Relaxed structures: P4/mcc TaTe4(110) on Fm-3m Cu(111)

1 cell of TaTe4(110) on 11 of Cu(111), with [001] along [2-31]; the film is strained by +0.3% and −4.9% in the plane and +1.1% along its normal. The learned potential PET-MAD placed the film on the substrate, for up to three pairs of terminations. DFT then relaxed up to 6 Å on each side of the interface, with the rest of the substrate held and the rest of the film rigid, and the same atoms of each slab alone.

The interface (66 Cu, 6 Ta and 24 Te atoms), relaxed in r2SCAN+rVV10:
96
Lattice="-1.262 6.5574 0 -8.8338 -2.1858 0 0 0 40.32" pbc="T T F"
Cu -7.571 -1.462 7.395
Cu -8.833 0.724 7.395
Cu -6.309 0.724 7.395
Cu -3.785 0.724 7.395
Cu -1.261 0.724 7.395
Cu -7.571 2.909 7.395
Cu -5.047 2.909 7.395
Cu -2.523 2.909 7.395
Cu -6.309 5.095 7.395
Cu -3.785 5.095 7.395
Cu -1.261 5.095 7.395
Cu -8.834 -0.734 9.422
Cu -6.31 -0.734 9.422
Cu -3.786 -0.734 9.422
Cu -7.572 1.452 9.422
Cu -5.048 1.452 9.422
Cu -2.524 1.452 9.422
Cu -8.834 3.638 9.422
Cu -6.31 3.638 9.422
Cu -3.786 3.638 9.422
Cu -1.262 3.638 9.422
Cu -2.524 5.824 9.422
Cu -8.829 -2.184 11.455
Cu -7.567 0.002 11.455
Cu -5.043 0.002 11.455
Cu -2.519 0.002 11.455
Cu -8.829 2.188 11.455
Cu -6.305 2.188 11.455
Cu -3.781 2.188 11.455
Cu -1.257 2.188 11.455
Cu -7.567 4.374 11.455
Cu -5.043 4.374 11.455
Cu -2.519 4.374 11.455
Cu -7.579 -1.466 13.518
Cu -8.831 0.725 13.53
Cu -6.323 0.729 13.496
Cu -3.79 0.742 13.491
Cu -1.252 0.725 13.512
Cu -7.581 2.912 13.531
Cu -5.056 2.925 13.492
Cu -2.517 2.915 13.499
Cu -6.308 5.099 13.513
Cu -3.779 5.119 13.488
Cu -1.259 5.1 13.534
Cu -6.317 -0.746 15.531
Cu -3.763 -0.703 15.526
Cu -2.505 1.432 15.543
Cu -5.085 1.469 15.509
Cu -3.772 3.67 15.495
Cu -8.835 -0.747 15.595
Cu -7.565 1.451 15.597
Cu -8.841 3.639 15.612
Cu -6.32 3.623 15.584
Cu -1.266 3.637 15.568
Cu -2.531 5.829 15.603
Cu -3.834 2.191 17.418
Cu -5.051 0.047 17.477
Cu -5.004 4.372 17.493
Cu -7.564 -0.006 17.606
Cu -8.816 2.196 17.617
Cu -1.2 2.203 17.596
Cu -7.598 4.372 17.635
Cu -2.494 4.402 17.625
Cu -2.504 0.003 17.743
Cu -0.006 -0.001 17.708
Cu -6.329 2.175 17.785
Te -2.795 2.542 19.642
Te -6.06 5.291 19.652
Te -2.662 5.982 20.434
Te -6.19 1.885 20.544
Ta -3.779 0.652 21.601
Ta -4.416 3.928 21.613
Te -1.915 2.751 22.512
Te -6.897 5.119 22.53
Te -4.854 2.124 23.795
Te -3.939 5.743 23.775
Te -7.659 1.385 24.161
Te -9.97 4.303 24.16
Te -1.788 2.962 25.497
Te -7.008 4.914 25.497
Ta -8.815 2.845 26.337
Ta -8.184 -0.435 26.357
Te -6.375 1.635 27.195
Te -2.42 6.237 27.2
Te -9.354 1.015 28.574
Te -3.269 2.476 28.644
Te -8.277 4.671 28.577
Te -5.526 5.41 28.642
Te -6.265 1.855 30.123
Te -2.534 6.028 30.128
Ta -3.769 0.665 30.846
Ta -4.4 3.943 30.832
Te -2.129 2.685 32.082
Te -6.672 5.201 32.078
Te -4.658 2.195 33.067
Te -4.147 5.686 33.071

The strained slab of P4/mcc TaTe4(110) alone (6 Ta and 24 Te atoms), relaxed in r2SCAN+rVV10:
30
Lattice="-1.262 6.5574 0 -8.8338 -2.1858 0 0 0 26.88" pbc="T T F"
Te -3.537 2.423 6.686
Te -5.266 5.498 6.685
Te -6.063 1.939 7.67
Te -2.739 5.982 7.672
Ta -3.771 0.68 8.905
Ta -4.402 3.961 8.889
Te -1.911 2.763 9.613
Te -6.895 5.157 9.611
Te -4.886 2.155 11.088
Te -3.92 5.765 11.091
Te -7.654 1.41 11.248
Te -9.986 4.321 11.248
Te -1.793 2.982 12.575
Te -7.014 4.934 12.576
Ta -8.19 -0.415 13.436
Ta -8.82 2.865 13.416
Te -6.38 1.655 14.274
Te -2.426 6.257 14.279
Te -9.36 1.035 15.653
Te -3.275 2.495 15.723
Te -8.283 4.691 15.655
Te -5.532 5.43 15.72
Te -6.271 1.875 17.202
Te -2.54 6.048 17.206
Ta -3.775 0.685 17.925
Ta -4.406 3.963 17.911
Te -5.415 -1.337 19.157
Te -2.135 2.704 19.161
Te -4.664 2.215 20.146
Te -4.153 5.705 20.149
